Relaxed structures: Y(0001) on HfC(110) (rock salt structure)

The metal film is strained to fit the substrate, and the learned potential PET-MAD placed it. DFT then relaxed the substrate's upper half and the film's two nearest planes, with the rest of the film rigid.

The strained film alone (32 Y atoms), relaxed in r2SCAN+rVV10:
32
Lattice="6.5481 0 0 0 13.8907 0 0 0 28.41" pbc="T T F"
Y 1.611 5.513 14.245
Y 4.871 10.681 14.232
Y 1.596 12.459 14.217
Y 4.815 0.288 14.333
Y 1.543 2.026 14.282
Y 4.84 3.76 14.252
Y 4.858 7.24 14.268
Y 1.565 8.976 14.351
Y 2.792 0.288 17.094
Y 6.074 2.029 17.087
Y 2.813 3.762 17.065
Y 6.087 5.502 17.063
Y 2.797 7.233 17.098
Y 6.064 8.977 17.088
Y 2.822 10.72 17.064
Y 6.093 12.438 17.057
Y 4.87 0.291 19.972
Y 1.596 2.028 19.972
Y 4.87 3.764 19.972
Y 1.596 5.5 19.972
Y 4.87 7.237 19.972
Y 1.596 8.973 19.972
Y 4.87 10.71 19.972
Y 1.596 12.446 19.972
Y 2.687 0.291 22.814
Y 5.961 2.028 22.814
Y 2.687 3.764 22.814
Y 5.961 5.5 22.814
Y 2.687 7.237 22.814
Y 5.961 8.973 22.814
Y 2.687 10.71 22.814
Y 5.961 12.446 22.814

The substrate's slab alone (30 C and 30 Hf atoms), relaxed in r2SCAN+rVV10:
60
Lattice="6.5481 0 0 0 13.8907 0 0 0 28.41" pbc="T T F"
C 0 2.315 5.5
C 3.274 2.315 5.5
C 0 6.945 5.5
C 3.274 6.945 5.5
C 0 11.575 5.5
C 3.274 11.575 5.5
Hf 0 0.001 5.58
Hf 3.274 0.001 5.58
Hf 0 4.631 5.58
Hf 3.274 4.631 5.58
Hf 0 9.261 5.58
Hf 3.274 9.261 5.58
C 1.637 0.001 7.022
C 4.911 0.001 7.022
C 1.637 4.631 7.022
C 4.911 4.631 7.022
C 1.637 9.261 7.022
C 4.911 9.261 7.022
Hf 1.637 2.316 7.056
Hf 4.912 2.316 7.056
Hf 1.637 6.946 7.056
Hf 4.912 6.946 7.056
Hf 1.637 11.576 7.056
Hf 4.912 11.576 7.056
Hf 0 0 8.716
Hf 3.274 0 8.716
C 0 2.315 8.716
C 3.274 2.315 8.716
Hf 0 4.63 8.716
Hf 3.274 4.63 8.716
C 0 6.945 8.716
C 3.274 6.945 8.716
Hf 0 9.26 8.716
Hf 3.274 9.26 8.716
C 0 11.576 8.716
C 3.274 11.576 8.716
C 1.637 0.001 10.41
C 4.911 0.001 10.41
Hf 1.637 2.316 10.376
Hf 4.911 2.316 10.376
C 1.637 4.631 10.41
C 4.911 4.631 10.41
Hf 1.637 6.946 10.376
Hf 4.911 6.946 10.376
C 1.637 9.262 10.41
C 4.911 9.262 10.41
Hf 1.637 11.576 10.376
Hf 4.911 11.576 10.376
Hf 0 0.001 11.852
Hf 3.274 0.001 11.852
C 0 2.315 11.931
C 3.274 2.315 11.931
Hf 0 4.631 11.852
Hf 3.274 4.631 11.852
C 0 6.945 11.931
C 3.274 6.945 11.931
Hf 0 9.262 11.852
Hf 3.274 9.262 11.852
C 0 11.575 11.931
C 3.274 11.575 11.931

The strained film alone (32 Y atoms), relaxed in r2SCAN+rVV10:
32
Lattice="6.5481 0 0 0 13.8907 0 0 0 28.41" pbc="T T F"
Y 3.408 0.461 14.225
Y 0.134 2.198 14.225
Y 3.408 3.934 14.225
Y 0.134 5.671 14.225
Y 3.408 7.407 14.225
Y 0.134 9.143 14.225
Y 3.408 10.88 14.225
Y 0.134 12.616 14.225
Y 1.327 0.462 16.996
Y 4.601 2.198 16.996
Y 1.327 3.934 16.996
Y 4.601 5.671 16.996
Y 1.327 7.407 16.996
Y 4.601 9.143 16.996
Y 1.327 10.88 16.996
Y 4.601 12.616 16.996
Y 3.432 0.466 19.907
Y 0.158 2.203 19.907
Y 3.432 3.939 19.907
Y 0.158 5.676 19.907
Y 3.432 7.412 19.907
Y 0.158 9.148 19.907
Y 3.432 10.885 19.907
Y 0.158 12.621 19.907
Y 1.249 0.467 22.749
Y 4.523 2.203 22.749
Y 1.249 3.939 22.749
Y 4.523 5.676 22.749
Y 1.249 7.412 22.749
Y 4.523 9.148 22.749
Y 1.249 10.885 22.749
Y 4.523 12.621 22.749
